Relaxed structures: P6222 NbSi2(10-11) on P6/mmm TiB2(10-11)

3 cells of NbSi2(10-11) on 9 of TiB2(10-11), with [11-2-3] along [10-1-2]; the film is strained by +2.2% and −0.8% in the plane and −0.2% along its normal. The learned potential PET-MAD placed the film on the substrate, for up to three pairs of terminations. DFT then relaxed up to 6 Å on each side of the interface, with the rest of the substrate held and the rest of the film rigid, and the same atoms of each slab alone.

The interface (108 B, 36 Nb, 72 Si and 54 Ti atoms), relaxed in r2SCAN+rVV10:
270
Lattice="0 8.302 0 -13.6189 -4.151 0 0 0 38.4" pbc="T T F"
B -13.617 -2.385 6.615
B -10.591 -2.385 6.615
B -12.104 1.766 6.615
B -9.077 1.766 6.615
B -6.051 1.766 6.615
B -3.024 1.766 6.615
B -7.564 5.917 6.615
B -4.538 5.917 6.615
B -1.511 5.918 6.615
Ti -10.592 0.076 6.918
Ti -7.565 0.076 6.918
Ti -4.539 0.076 6.918
Ti -1.512 0.076 6.918
Ti -12.105 4.227 6.918
Ti -9.079 4.227 6.918
Ti -6.052 4.227 6.918
Ti -3.026 4.227 6.918
Ti 0.001 4.227 6.918
B -12.104 -1.758 7.077
B -9.078 -1.758 7.077
B -6.051 -1.758 7.077
B -13.617 2.393 7.077
B -10.591 2.393 7.077
B -7.564 2.393 7.077
B -4.538 2.393 7.077
B -1.512 2.393 7.077
B -3.025 6.544 7.077
B -12.105 -0.671 8.556
B -9.079 -0.671 8.556
B -6.052 -0.671 8.556
B -3.026 -0.671 8.556
B -10.592 3.48 8.556
B -7.565 3.48 8.556
B -4.539 3.48 8.556
B -1.513 3.48 8.556
B 0.001 7.631 8.556
Ti -10.592 -2.464 8.921
Ti -12.105 1.687 8.921
Ti -9.079 1.687 8.921
Ti -6.053 1.687 8.921
Ti -3.026 1.687 8.921
Ti 0 1.687 8.921
Ti -7.566 5.838 8.921
Ti -4.539 5.838 8.921
Ti -1.513 5.838 8.921
B -10.593 -0.111 9.226
B -7.566 -0.111 9.226
B -4.54 -0.111 9.226
B -1.514 -0.111 9.226
B -12.106 4.04 9.226
B -9.08 4.04 9.226
B -6.053 4.041 9.226
B -3.027 4.04 9.226
B 0 4.04 9.226
B -12.105 -3.169 10.6
B -10.592 0.982 10.6
B -7.566 0.982 10.6
B -4.539 0.982 10.6
B -1.513 0.982 10.6
B -9.079 5.133 10.6
B -6.053 5.133 10.6
B -3.026 5.133 10.6
B 0 5.133 10.6
Ti -12.106 -0.814 10.923
Ti -9.079 -0.814 10.923
Ti -6.053 -0.814 10.923
Ti -3.026 -0.814 10.923
Ti -10.592 3.337 10.923
Ti -7.566 3.337 10.923
Ti -4.54 3.337 10.923
Ti -1.513 3.337 10.923
Ti 0 7.488 10.923
B -10.592 -2.613 11.262
B -12.106 1.538 11.262
B -9.079 1.538 11.262
B -6.053 1.538 11.262
B -3.026 1.538 11.262
B 0 1.538 11.262
B -7.566 5.689 11.262
B -4.54 5.689 11.262
B -1.513 5.689 11.262
B -10.592 -1.51 12.617
B -7.566 -1.51 12.617
B -12.106 2.641 12.617
B -9.079 2.641 12.617
B -6.053 2.641 12.617
B -3.026 2.641 12.617
B 0 2.641 12.617
B -4.54 6.792 12.617
B -1.513 6.792 12.617
Ti -7.568 0.834 12.947
Ti -9.083 4.994 12.948
Ti -12.11 -3.307 12.956
Ti -10.595 0.84 12.955
Ti -4.537 0.837 12.951
Ti -1.513 0.839 12.952
Ti -6.048 4.997 12.956
Ti -3.028 4.992 12.965
Ti 0.001 4.991 12.963
B -12.104 -0.952 13.298
B -9.084 -0.955 13.287
B -6.051 -0.963 13.289
B -10.596 3.202 13.281
B -7.568 3.202 13.273
B -4.535 3.2 13.29
B -1.513 3.199 13.292
B -3.029 7.342 13.292
B 0 7.349 13.282
B -0.003 0.143 14.639
B -7.574 4.3 14.631
B -12.094 0.144 14.678
B -9.088 0.138 14.656
B -6.05 0.127 14.652
B -3.03 0.136 14.652
B -10.596 4.3 14.653
B -4.539 4.285 14.68
B -1.511 4.296 14.661
Ti -13.617 -1.653 15.011
Ti -7.57 -1.67 15.025
Ti -10.581 -1.648 15.009
Ti -12.102 2.505 14.978
Ti -9.087 2.501 14.957
Ti -6.057 2.487 14.951
Ti -3.03 2.481 14.998
Ti -4.541 6.63 15.023
Ti -1.508 6.634 15.012
B -12.111 -3.455 15.328
B -13.598 0.704 15.335
B -10.591 0.712 15.35
B -7.566 0.678 15.278
B -4.545 0.688 15.329
B -1.514 0.704 15.308
B -6.065 4.845 15.319
B -9.093 4.867 15.306
B -3.031 4.842 15.376
B -7.572 1.814 16.552
B -12.107 -2.33 16.66
B -9.075 -2.348 16.736
B -13.605 1.826 16.707
B -10.592 1.821 16.722
B -4.566 1.806 16.686
B -1.492 1.784 16.688
B -6.08 5.939 16.705
B -3.034 5.921 16.79
Ti -7.631 4.107 16.923
Ti -1.428 4.156 16.948
Ti -9.021 0.035 17.03
Ti -6.072 0.017 17.02
Ti -3.037 -0.043 16.95
Ti -0.044 0.008 16.954
Ti -10.582 4.177 16.985
Ti -12.106 0.032 17.1
Ti -4.579 4.116 17.069
B -6.073 2.393 17.223
B -10.55 -1.748 17.326
B -3.006 2.298 17.309
B -9.093 2.387 17.266
B -7.588 -1.803 17.409
B -12.095 2.37 17.351
B -0.004 2.366 17.435
B -1.529 6.489 17.395
B -4.578 6.433 17.46
Si -7.593 2.063 18.606
Si -11.827 -2.176 18.743
Si -6.575 5.237 18.779
Si -2.648 3.521 18.945
Si -3.414 1.171 19.029
Si -12.325 3.658 18.968
Si -0.574 5.832 19.13
Si -4.928 -0.842 19.277
Si -9.625 0.402 19.449
Nb -9.052 -2.183 19.519
Si -0.666 0.864 19.661
Si -9.87 3.654 19.738
Nb -0.061 3.396 19.806
Si -5.272 2.45 19.889
Nb -4.468 4.939 19.962
Nb -7.029 0.454 20.415
Nb -11.656 1.742 20.385
Nb -2.522 7.445 20.42
Nb -7.378 3.743 20.944
Si -11.132 -0.741 20.985
Si -2 4.906 21.035
Si -6.553 6.265 21.018
Nb -11.899 -3.203 21.064
Nb -2.806 2.348 21.154
Si -9.131 1.853 21.455
Si -0.06 7.391 21.472
Si -4.586 0.493 21.57
Si -8.713 -0.658 22.071
Si -13.248 0.714 22.116
Si -9.437 5.172 22.093
Si -0.367 2.4 22.208
Si -4.936 3.786 22.232
Si -4.136 6.336 22.159
Si -2.06 0.534 22.803
Si -6.636 1.953 22.755
Si -11.155 3.288 22.775
Si -11.402 -1.788 23.313
Nb -6.175 -0.598 23.316
Nb -10.683 0.754 23.283
Si -6.889 5.134 23.291
Nb -1.596 6.323 23.312
Si -2.328 3.776 23.354
Nb -13.218 -3.598 23.897
Nb -4.149 1.946 23.919
Nb -8.69 3.325 23.876
Nb -8.961 -1.719 24.487
Si -3.616 -0.573 24.509
Nb -13.5 -0.335 24.487
Si -8.155 0.811 24.509
Si -12.695 2.195 24.509
Nb -4.421 5.199 24.487
Si -1.668 1.941 25.011
Si -6.207 3.325 25.011
Si -10.747 4.708 25.011
Si -5.782 0.835 25.617
Si -10.322 2.219 25.617
Si -1.242 7.754 25.617
Si -6.519 -1.662 25.689
Si -11.059 -0.278 25.689
Si -1.98 5.256 25.689
Si -12.787 -2.118 26.288
Si -3.708 3.417 26.288
Si -8.247 4.801 26.288
Si -8.486 -0.31 26.781
Nb -3.242 0.86 26.785
Si -13.026 1.073 26.781
Nb -7.782 2.243 26.785
Nb -12.322 3.627 26.785
Si -3.947 6.608 26.781
Nb -10.306 -2.122 27.372
Nb -1.227 3.413 27.372
Nb -5.767 4.797 27.372
Nb -6.054 -0.262 27.978
Si -0.699 0.892 27.993
Nb -10.594 1.122 27.978
Si -5.238 2.275 27.993
Si -9.778 3.659 27.993
Nb -1.515 6.657 27.978
Si -7.831 -2.105 28.504
Si -12.371 -0.721 28.504
Si -3.291 4.814 28.504
Si -11.937 -3.202 29.064
Si -3.608 -0.17 29.149
Si -8.147 1.214 29.149
Si -2.858 2.333 29.064
Si -12.687 2.598 29.149
Si -7.397 3.717 29.064
Si -9.87 -0.642 29.857
Si -0.791 4.892 29.857
Si -5.33 6.276 29.857
Nb -0.347 2.329 30.246
Nb -4.887 3.713 30.246
Nb -9.427 5.097 30.246
Si -1.042 -0.163 30.377
Si -5.582 1.22 30.377
Si -10.121 2.604 30.377
Nb -7.382 -0.618 30.841
Nb -11.922 0.765 30.841
Nb -2.843 6.3 30.841
Nb -3.091 1.261 31.316
Nb -7.631 2.644 31.316
Nb -12.171 4.028 31.316
Si -11.538 -1.775 31.352
Si -2.459 3.759 31.352
Si -6.998 5.143 31.352
Si -4.867 -0.575 31.848
Si -9.407 0.808 31.848
Si -0.327 6.343 31.848

The strained slab of P6222 NbSi2(10-11) alone (36 Nb and 72 Si atoms), relaxed in r2SCAN+rVV10:
108
Lattice="0 8.302 0 -13.6189 -4.151 0 0 0 26.88" pbc="T T F"
Si -2.372 1.325 6.748
Si -6.912 2.708 6.748
Si -11.452 4.092 6.748
Si -11.529 -1.841 6.873
Si -2.45 3.694 6.873
Si -6.99 5.077 6.873
Si -5.135 -1.064 7.521
Si -9.674 0.319 7.521
Si -0.595 5.854 7.521
Nb -9.159 -2.208 8.027
Nb -0.08 3.326 8.027
Nb -4.62 4.71 8.027
Si -0.669 0.829 8.204
Si -5.208 2.212 8.204
Si -9.748 3.596 8.204
Nb -7.105 0.432 8.534
Nb -11.645 1.816 8.534
Nb -2.566 7.35 8.534
Si -11.182 -0.719 9.163
Si -2.103 4.816 9.163
Si -6.643 6.2 9.163
Nb -11.928 -3.236 9.274
Nb -2.849 2.299 9.274
Nb -7.389 3.682 9.274
Si -4.62 0.363 9.643
Si -9.16 1.747 9.643
Si -0.08 7.282 9.643
Si -8.755 -0.712 10.263
Si -13.295 0.672 10.263
Si -4.215 6.206 10.263
Si -0.422 2.349 10.408
Si -4.962 3.733 10.408
Si -9.501 5.117 10.408
Si -2.115 0.485 10.958
Si -6.655 1.869 10.958
Si -11.194 3.252 10.958
Si -11.439 -1.829 11.501
Nb -6.191 -0.66 11.489
Nb -10.731 0.724 11.489
Si -2.36 3.705 11.501
Si -6.9 5.089 11.501
Nb -1.651 6.258 11.489
Nb -13.253 -3.648 12.097
Nb -4.174 1.886 12.097
Nb -8.713 3.27 12.097
Nb -8.991 -1.768 12.68
Si -3.646 -0.622 12.703
Nb -13.53 -0.384 12.68
Si -8.185 0.762 12.703
Si -12.725 2.145 12.703
Nb -4.451 5.15 12.68
Si -1.698 1.892 13.204
Si -6.237 3.275 13.204
Si -10.777 4.659 13.204
Si -5.812 0.786 13.81
Si -10.351 2.17 13.81
Si -1.272 7.704 13.81
Si -6.549 -1.711 13.882
Si -11.089 -0.328 13.882
Si -2.009 5.207 13.882
Si -12.817 -2.167 14.482
Si -3.738 3.368 14.482
Si -8.277 4.751 14.482
Si -8.516 -0.36 14.974
Nb -3.272 0.81 14.979
Si -13.056 1.024 14.974
Nb -7.812 2.194 14.979
Nb -12.352 3.578 14.979
Si -3.977 6.559 14.974
Nb -10.336 -2.171 15.566
Nb -1.257 3.364 15.566
Nb -5.797 4.748 15.566
Nb -6.084 -0.311 16.171
Si -0.729 0.842 16.186
Nb -10.624 1.073 16.171
Si -5.268 2.226 16.186
Si -9.808 3.61 16.186
Nb -1.545 6.607 16.171
Si -7.861 -2.154 16.697
Si -12.401 -0.77 16.697
Si -3.321 4.765 16.697
Si -11.967 -3.251 17.257
Si -3.637 -0.219 17.342
Si -8.177 1.165 17.342
Si -2.888 2.284 17.257
Si -12.717 2.548 17.342
Si -7.427 3.668 17.257
Si -9.9 -0.692 18.05
Si -0.821 4.843 18.05
Si -5.36 6.227 18.05
Nb -0.377 2.28 18.439
Nb -4.917 3.664 18.439
Nb -9.457 5.047 18.439
Si -1.072 -0.213 18.571
Si -5.612 1.171 18.571
Si -10.151 2.555 18.571
Nb -7.412 -0.668 19.034
Nb -11.952 0.716 19.034
Nb -2.873 6.251 19.034
Si -11.568 -1.824 19.546
Nb -3.121 1.211 19.509
Nb -7.661 2.595 19.509
Si -2.489 3.71 19.546
Nb -12.2 3.979 19.509
Si -7.028 5.094 19.546
Si -4.897 -0.625 20.042
Si -9.437 0.759 20.042
Si -0.357 6.294 20.042
